Relaxed structures from a DFT study of interstitial B at the 90° Shockley partial in Si (Fd-3m)

They can include metastable forms and reference structures, such as a clean host or a free molecule. Learned potentials proposed many of the starting structures, and made any amorphous part.

The defect in the dipole's cell (BSi576, net moment 1 μB), relaxed in r2SCAN:
577
Lattice="18.8433 -18.9121 -0.0004 21.0148 18.9121 -0.0003 0 0 15.3992" pbc="T T T"
Si 16.471 -12.981 0.026
Si 23.093 -12.984 0.039
Si 18.683 -12.194 0.027
Si 25.265 -12.145 0.037
Si 11.935 -9.853 0.016
Si 7.478 -6.664 0.042
Si 9.706 -5.792 0.037
Si 30.771 3.353 0.013
Si 30.741 5.774 0.014
Si 32.962 6.661 0.023
Si 26.259 9.049 -0.001
Si 28.5 9.846 0.022
Si 15.161 12.198 0.044
Si 21.754 12.214 0.029
Si 17.337 13.026 0.033
Si 23.971 12.998 0.038
Si 21.017 -16.147 0.084
Si 16.577 -15.338 0.056
Si 9.695 -3.374 0.06
Si 31.845 -2.812 0.067
Si 5.07 -2.75 0.096
Si 31.934 -0.486 0.137
Si 37.995 -0.383 0.125
Si 35.389 2.765 0.05
Si 8.651 2.9 0.124
Si 4.349 3.574 0.091
Si 17.228 15.382 0.08
Si 23.873 15.359 0.076
Si 19.418 16.167 0.075
Si 4.746 -0.392 0.246
Si 2.491 0.406 0.171
Si 35.764 0.417 0.156
Si 9.093 0.621 0.525
Si 11.36 0.632 1.423
Si 15.741 -0.394 1.695
Si 24.667 0.398 1.738
B 32.671 0.445 1.714
Si 13.147 -3.475 1.821
Si 19.891 -3.542 1.836
Si 15.446 -2.74 1.821
Si 22.126 -2.736 1.834
Si 28.968 -0.519 1.776
Si 22.403 -0.387 1.775
Si 18.002 0.398 1.763
Si 18.285 2.748 1.821
Si 24.978 2.743 1.84
Si 11.778 2.914 1.784
Si 27.287 3.46 1.848
Si 13.992 3.602 1.806
Si 20.521 3.553 1.837
Si 14.054 5.942 1.847
Si 15.319 -12.221 1.945
Si 15.292 -9.848 1.916
Si 21.952 -9.839 1.918
Si 28.523 -9.788 1.873
Si 17.523 -9.059 1.911
Si 10.816 -9.035 1.943
Si 24.148 -9.029 1.914
Si 30.731 -6.761 1.876
Si 17.554 -6.695 1.874
Si 24.169 -6.683 1.882
Si 10.827 -6.628 1.949
Si 13.084 -5.857 1.872
Si 19.786 -5.902 1.872
Si 26.377 -5.906 1.869
Si 26.447 -3.563 1.853
Si 28.67 -2.86 1.872
Si 32.042 2.464 1.863
Si 27.348 5.844 1.886
Si 20.632 5.913 1.871
Si 29.612 6.597 1.934
Si 16.259 6.712 1.868
Si 22.866 6.7 1.881
Si 9.69 6.807 1.863
Si 29.618 9.01 1.943
Si 16.28 9.058 1.906
Si 22.9 9.064 1.914
Si 11.903 9.83 1.872
Si 25.133 9.844 1.925
Si 18.476 9.866 1.913
Si 18.437 12.222 1.948
Si 17.702 -16.138 1.994
Si 19.899 -15.346 2
Si 13.09 -13.038 1.952
Si 19.793 -12.99 1.959
Si 21.99 -12.194 1.958
Si 6.321 -5.892 1.971
Si 32.896 -5.923 1.971
Si 32.827 -3.574 2.04
Si 6.248 -3.518 2.008
Si 8.467 -2.65 2.021
Si 34.953 -2.673 1.992
Si 34.535 -0.305 2.024
Si 5.445 2.77 2.027
Si 34.201 3.499 1.973
Si 7.572 3.664 2.036
Si 7.513 5.997 1.967
Si 25.109 12.216 1.957
Si 20.638 13.009 1.957
Si 20.533 15.365 1.994
Si 22.733 16.154 2.006
Si 1.416 -0.397 2.087
Si 39.023 0.414 2.067
Si 5.812 0.422 2.195
Si 8.091 -0.311 2.384
Si 31.074 -0.005 2.665
Si 12.376 -0.304 3.417
Si 14.668 0.408 3.594
Si 12.025 -2.647 3.736
Si 19.074 -0.399 3.696
Si 25.595 -0.41 3.712
Si 27.821 0.315 3.652
Si 21.328 0.409 3.709
Si 14.998 2.753 3.722
Si 17.22 3.544 3.749
Si 10.778 3.764 3.734
Si 18.634 -9.846 3.841
Si 25.221 -9.828 3.843
Si 14.165 -9.059 3.837
Si 20.848 -9.054 3.837
Si 27.418 -9.055 3.802
Si 14.194 -6.675 3.801
Si 20.871 -6.697 3.802
Si 27.409 -6.738 3.797
Si 29.628 -6.067 3.803
Si 16.447 -5.905 3.794
Si 23.082 -5.898 3.801
Si 29.601 -3.766 3.814
Si 16.546 -3.541 3.753
Si 23.169 -3.544 3.768
Si 18.806 -2.751 3.758
Si 25.383 -2.761 3.766
Si 28.369 2.63 3.793
Si 21.606 2.76 3.76
Si 30.763 3.235 3.82
Si 23.869 3.545 3.766
Si 30.735 5.706 3.843
Si 17.325 5.901 3.787
Si 23.974 5.908 3.801
Si 10.783 6.07 3.775
Si 19.539 6.705 3.798
Si 26.231 6.668 3.81
Si 13 6.751 3.775
Si 26.259 9.049 3.844
Si 13.001 9.073 3.797
Si 19.57 9.065 3.831
Si 15.196 9.854 3.83
Si 21.787 9.854 3.842
Si 21.012 -16.153 3.933
Si 16.557 -15.352 3.912
Si 16.456 -12.994 3.877
Si 23.085 -12.994 3.889
Si 18.671 -12.206 3.877
Si 25.257 -12.16 3.886
Si 11.926 -9.869 3.864
Si 7.479 -6.667 3.887
Si 9.707 -5.793 3.885
Si 9.697 -3.376 3.908
Si 5.07 -2.75 3.943
Si 35.359 2.756 3.922
Si 4.345 3.567 3.94
Si 32.946 6.637 3.872
Si 28.501 9.842 3.866
Si 15.162 12.192 3.872
Si 21.754 12.214 3.875
Si 17.332 13.032 3.869
Si 23.971 12.998 3.885
Si 17.223 15.391 3.896
Si 23.873 15.358 3.923
Si 19.411 16.171 3.919
Si 31.716 -2.885 4.018
Si 37.903 -0.389 3.972
Si 2.488 0.402 4.017
Si 35.619 0.398 3.992
Si 8.653 2.9 3.973
Si 4.745 -0.393 4.094
Si 9.099 0.622 4.373
Si 31.013 -0.737 4.797
Si 11.365 0.632 5.271
Si 28.792 -0.699 5.504
Si 15.741 -0.394 5.546
Si 18.002 0.397 5.616
Si 24.585 0.415 5.646
Si 11.78 2.915 5.633
Si 28.52 -9.796 5.725
Si 30.734 -6.789 5.733
Si 17.552 -6.695 5.725
Si 24.128 -6.724 5.733
Si 26.327 -5.974 5.721
Si 13.083 -5.858 5.721
Si 19.783 -5.904 5.724
Si 26.335 -3.652 5.705
Si 13.147 -3.476 5.67
Si 19.884 -3.544 5.692
Si 28.526 -2.99 5.714
Si 15.446 -2.741 5.671
Si 22.116 -2.739 5.695
Si 22.351 -0.386 5.659
Si 18.284 2.747 5.671
Si 24.954 2.754 5.698
Si 27.258 3.49 5.706
Si 13.994 3.602 5.654
Si 20.52 3.553 5.687
Si 14.055 5.942 5.695
Si 20.631 5.912 5.719
Si 27.336 5.863 5.739
Si 16.26 6.712 5.714
Si 22.865 6.7 5.729
Si 9.689 6.8 5.714
Si 16.28 9.058 5.749
Si 11.904 9.808 5.726
Si 17.696 -16.146 5.842
Si 19.893 -15.355 5.848
Si 13.091 -13.019 5.807
Si 19.784 -13.001 5.808
Si 15.319 -12.213 5.797
Si 21.98 -12.209 5.807
Si 21.934 -9.859 5.768
Si 15.293 -9.843 5.767
Si 17.523 -9.058 5.761
Si 24.126 -9.06 5.765
Si 10.815 -9.037 5.79
Si 10.827 -6.629 5.797
Si 32.913 -5.981 5.812
Si 6.323 -5.892 5.816
Si 31.957 2.657 5.841
Si 34.181 3.524 5.835
Si 7.511 5.993 5.817
Si 29.611 6.581 5.767
Si 29.619 9.001 5.782
Si 22.9 9.063 5.761
Si 25.133 9.844 5.771
Si 18.475 9.867 5.757
Si 18.435 12.225 5.788
Si 25.11 12.215 5.803
Si 20.637 13.008 5.803
Si 20.531 15.364 5.838
Si 32.861 -3.648 5.892
Si 6.25 -3.519 5.853
Si 34.988 -2.757 5.854
Si 8.47 -2.651 5.868
Si 1.4 -0.401 5.922
Si 38.995 0.404 5.895
Si 5.446 2.768 5.875
Si 7.573 3.662 5.885
Si 22.731 16.152 5.851
Si 34.605 -0.417 5.973
Si 5.819 0.421 6.039
Si 8.096 -0.312 6.229
Si 32.349 0.353 6.282
Si 12.377 -0.303 7.268
Si 27.937 0.314 7.445
Si 14.67 0.41 7.447
Si 25.671 -0.405 7.536
Si 27.415 -6.738 7.646
Si 29.637 -6.064 7.65
Si 16.448 -5.903 7.646
Si 29.629 -3.762 7.63
Si 16.544 -3.539 7.606
Si 23.169 -3.539 7.63
Si 25.382 -2.755 7.624
Si 18.802 -2.75 7.614
Si 12.025 -2.646 7.586
Si 19.057 -0.397 7.561
Si 21.301 0.415 7.586
Si 28.379 2.656 7.618
Si 14.998 2.755 7.573
Si 21.598 2.765 7.617
Si 17.221 3.544 7.599
Si 23.86 3.555 7.626
Si 10.777 3.76 7.584
Si 17.325 5.901 7.635
Si 10.783 6.065 7.627
Si 13.001 6.742 7.627
Si 19.54 6.705 7.647
Si 16.459 -12.99 7.727
Si 23.086 -12.994 7.738
Si 18.673 -12.204 7.727
Si 25.258 -12.161 7.737
Si 11.929 -9.853 7.717
Si 18.635 -9.845 7.692
Si 25.223 -9.829 7.694
Si 14.168 -9.051 7.688
Si 20.848 -9.053 7.689
Si 27.42 -9.056 7.655
Si 7.479 -6.666 7.733
Si 14.195 -6.67 7.652
Si 20.872 -6.695 7.656
Si 23.083 -5.895 7.655
Si 9.707 -5.792 7.733
Si 30.723 3.373 7.736
Si 30.717 5.787 7.724
Si 23.969 5.916 7.655
Si 26.225 6.68 7.665
Si 32.949 6.66 7.728
Si 13.004 9.061 7.651
Si 19.571 9.064 7.678
Si 26.256 9.058 7.696
Si 15.2 9.836 7.683
Si 28.501 9.843 7.708
Si 21.788 9.852 7.69
Si 15.172 12.169 7.728
Si 21.756 12.212 7.721
Si 17.344 13.006 7.727
Si 23.973 12.996 7.732
Si 21.016 -16.153 7.778
Si 16.562 -15.349 7.76
Si 9.697 -3.375 7.757
Si 31.758 -2.88 7.815
Si 5.073 -2.752 7.789
Si 37.948 -0.392 7.836
Si 2.496 0.402 7.846
Si 35.365 2.759 7.766
Si 8.652 2.898 7.823
Si 4.347 3.566 7.788
Si 17.247 15.357 7.77
Si 23.876 15.356 7.768
Si 19.425 16.163 7.773
Si 4.75 -0.395 7.932
Si 35.684 0.4 7.876
Si 31.325 -0.6 8.226
Si 9.097 0.619 8.223
Si 11.362 0.631 9.122
Si 29.07 -0.613 9.223
Si 15.738 -0.392 9.403
Si 26.426 -3.586 9.542
Si 13.147 -3.472 9.521
Si 19.886 -3.541 9.546
Si 28.643 -2.9 9.532
Si 15.446 -2.738 9.524
Si 22.388 -0.384 9.502
Si 17.997 0.401 9.48
Si 24.642 0.409 9.478
Si 18.282 2.751 9.527
Si 24.965 2.754 9.544
Si 11.778 2.914 9.484
Si 27.269 3.489 9.549
Si 13.992 3.602 9.507
Si 20.518 3.557 9.545
Si 15.325 -12.207 9.647
Si 15.296 -9.837 9.617
Si 21.949 -9.843 9.618
Si 28.521 -9.799 9.576
Si 17.527 -9.054 9.612
Si 10.816 -9.024 9.642
Si 24.144 -9.037 9.614
Si 30.738 -6.791 9.58
Si 17.555 -6.691 9.577
Si 24.161 -6.693 9.582
Si 10.827 -6.62 9.648
Si 13.084 -5.853 9.572
Si 19.786 -5.9 9.577
Si 26.366 -5.925 9.566
Si 22.117 -2.735 9.551
Si 14.054 5.942 9.55
Si 20.629 5.917 9.573
Si 27.337 5.868 9.586
Si 29.596 6.635 9.635
Si 16.261 6.706 9.566
Si 22.864 6.704 9.585
Si 9.689 6.798 9.565
Si 16.285 9.049 9.603
Si 29.611 9.036 9.641
Si 22.898 9.066 9.615
Si 11.905 9.807 9.577
Si 25.132 9.847 9.626
Si 18.481 9.855 9.61
Si 18.448 12.208 9.643
Si 17.713 -16.138 9.687
Si 19.907 -15.346 9.695
Si 13.098 -13.014 9.655
Si 19.795 -12.991 9.656
Si 21.991 -12.196 9.656
Si 32.919 -5.985 9.656
Si 6.322 -5.894 9.665
Si 32.861 -3.655 9.712
Si 6.248 -3.52 9.704
Si 34.992 -2.758 9.701
Si 8.468 -2.651 9.718
Si 39.064 0.417 9.731
Si 31.969 2.661 9.685
Si 5.444 2.767 9.724
Si 34.192 3.528 9.679
Si 7.572 3.66 9.735
Si 7.511 5.992 9.668
Si 25.108 12.218 9.656
Si 20.647 13.001 9.652
Si 20.548 15.356 9.687
Si 22.744 16.15 9.7
Si 1.443 -0.4 9.764
Si 34.645 -0.407 9.837
Si 5.812 0.419 9.887
Si 32.363 0.325 10.034
Si 8.091 -0.312 10.079
Si 12.37 -0.303 11.119
Si 28.075 0.319 11.227
Si 14.661 0.41 11.299
Si 12.022 -2.646 11.437
Si 19.082 -0.395 11.412
Si 25.771 -0.39 11.356
Si 21.341 0.412 11.436
Si 14.996 2.754 11.425
Si 10.776 3.762 11.435
Si 18.645 -9.835 11.541
Si 25.229 -9.822 11.543
Si 14.173 -9.043 11.538
Si 20.859 -9.043 11.538
Si 27.424 -9.046 11.503
Si 14.198 -6.664 11.502
Si 20.887 -6.685 11.505
Si 27.426 -6.726 11.493
Si 29.645 -6.05 11.494
Si 16.451 -5.898 11.496
Si 23.101 -5.881 11.502
Si 29.657 -3.747 11.471
Si 16.547 -3.535 11.457
Si 23.203 -3.524 11.471
Si 18.808 -2.746 11.467
Si 25.426 -2.732 11.458
Si 28.409 2.668 11.459
Si 21.609 2.764 11.467
Si 17.217 3.548 11.454
Si 23.873 3.549 11.477
Si 17.323 5.906 11.492
Si 23.972 5.912 11.507
Si 10.782 6.067 11.479
Si 19.538 6.707 11.502
Si 26.228 6.676 11.518
Si 12.999 6.75 11.481
Si 13.002 9.073 11.507
Si 19.571 9.066 11.536
Si 26.257 9.056 11.548
Si 15.203 9.836 11.532
Si 21.788 9.853 11.545
Si 21.019 -16.15 11.63
Si 16.582 -15.337 11.606
Si 16.472 -12.979 11.575
Si 23.09 -12.989 11.588
Si 18.685 -12.194 11.576
Si 25.261 -12.155 11.587
Si 11.934 -9.843 11.565
Si 7.476 -6.659 11.589
Si 9.706 -5.789 11.586
Si 9.695 -3.373 11.609
Si 5.073 -2.752 11.643
Si 35.391 2.771 11.604
Si 30.74 3.408 11.562
Si 4.35 3.57 11.639
Si 30.725 5.814 11.564
Si 32.96 6.673 11.574
Si 28.497 9.854 11.57
Si 15.179 12.167 11.571
Si 21.756 12.212 11.578
Si 17.353 13.001 11.573
Si 23.972 12.997 11.587
Si 17.263 15.35 11.607
Si 23.875 15.357 11.625
Si 19.439 16.16 11.614
Si 31.796 -2.904 11.652
Si 38.029 -0.388 11.658
Si 2.501 0.404 11.707
Si 35.808 0.425 11.67
Si 8.65 2.899 11.674
Si 4.752 -0.394 11.788
Si 31.347 -0.627 11.956
Si 9.091 0.62 12.074
Si 11.357 0.631 12.974
Si 29.148 -0.598 13.071
Si 15.737 -0.393 13.247
Si 22.448 -0.382 13.35
Si 17.996 0.4 13.319
Si 24.733 0.4 13.325
Si 11.777 2.913 13.334
Si 28.524 -9.786 13.426
Si 30.739 -6.758 13.437
Si 17.564 -6.684 13.425
Si 24.172 -6.683 13.431
Si 13.083 -5.854 13.423
Si 19.796 -5.893 13.425
Si 26.379 -5.909 13.414
Si 26.447 -3.569 13.387
Si 13.144 -3.473 13.371
Si 19.905 -3.534 13.392
Si 28.664 -2.87 13.369
Si 15.442 -2.739 13.373
Si 22.144 -2.729 13.394
Si 18.284 2.749 13.374
Si 24.988 2.75 13.394
Si 27.289 3.48 13.397
Si 13.99 3.602 13.357
Si 20.52 3.556 13.391
Si 14.054 5.942 13.399
Si 20.631 5.915 13.423
Si 27.348 5.86 13.436
Si 16.258 6.716 13.422
Si 22.866 6.702 13.434
Si 9.69 6.808 13.415
Si 11.903 9.833 13.432
Si 17.715 -16.136 13.539
Si 19.909 -15.343 13.547
Si 13.117 -12.995 13.499
Si 19.798 -12.987 13.508
Si 15.34 -12.193 13.495
Si 21.994 -12.192 13.507
Si 15.305 -9.827 13.466
Si 21.954 -9.837 13.468
Si 10.817 -9.027 13.494
Si 17.535 -9.045 13.461
Si 24.15 -9.028 13.464
Si 10.827 -6.623 13.499
Si 32.931 -5.983 13.501
Si 6.321 -5.891 13.521
Si 35.018 -2.751 13.529
Si 32.002 2.711 13.482
Si 34.22 3.555 13.517
Si 7.513 5.998 13.518
Si 29.607 6.623 13.491
Si 29.615 9.028 13.495
Si 16.279 9.063 13.462
Si 22.9 9.065 13.466
Si 25.133 9.845 13.478
Si 18.477 9.864 13.466
Si 18.439 12.22 13.504
Si 25.108 12.216 13.509
Si 20.641 13.006 13.507
Si 20.536 15.36 13.545
Si 32.894 -3.659 13.556
Si 6.248 -3.517 13.558
Si 8.467 -2.65 13.57
Si 1.44 -0.396 13.627
Si 34.785 -0.387 13.597
Si 32.572 0.407 13.556
Si 39.06 0.418 13.599
Si 5.445 2.77 13.576
Si 7.572 3.665 13.587
Si 22.736 16.153 13.556
Si 5.81 0.422 13.744
Si 8.089 -0.312 13.933
Si 12.372 -0.303 14.968
Si 28.199 0.313 15.114
Si 14.664 0.409 15.146
Si 19.078 -0.397 15.245
Si 25.844 -0.396 15.234
Si 27.446 -6.692 15.344
Si 16.45 -5.901 15.344
Si 29.683 -3.642 15.332
Si 16.547 -3.538 15.302
Si 23.216 -3.521 15.321
Si 18.807 -2.748 15.307
Si 25.446 -2.731 15.312
Si 12.023 -2.646 15.288
Si 21.333 0.41 15.257
Si 28.435 2.665 15.311
Si 14.997 2.753 15.273
Si 21.611 2.761 15.311
Si 17.218 3.546 15.3
Si 23.876 3.545 15.319
Si 10.776 3.763 15.284
Si 17.324 5.903 15.339
Si 10.783 6.069 15.326
Si 13 6.751 15.328
Si 18.645 -9.835 15.391
Si 25.238 -9.807 15.393
Si 14.172 -9.049 15.387
Si 20.859 -9.041 15.388
Si 27.435 -9.02 15.352
Si 14.197 -6.668 15.351
Si 20.89 -6.683 15.353
Si 29.659 -5.97 15.351
Si 23.105 -5.878 15.351
Si 23.975 5.908 15.353
Si 19.539 6.706 15.351
Si 26.233 6.666 15.366
Si 13.002 9.073 15.352
Si 19.57 9.065 15.385
Si 15.195 9.859 15.394
Si 21.787 9.854 15.394
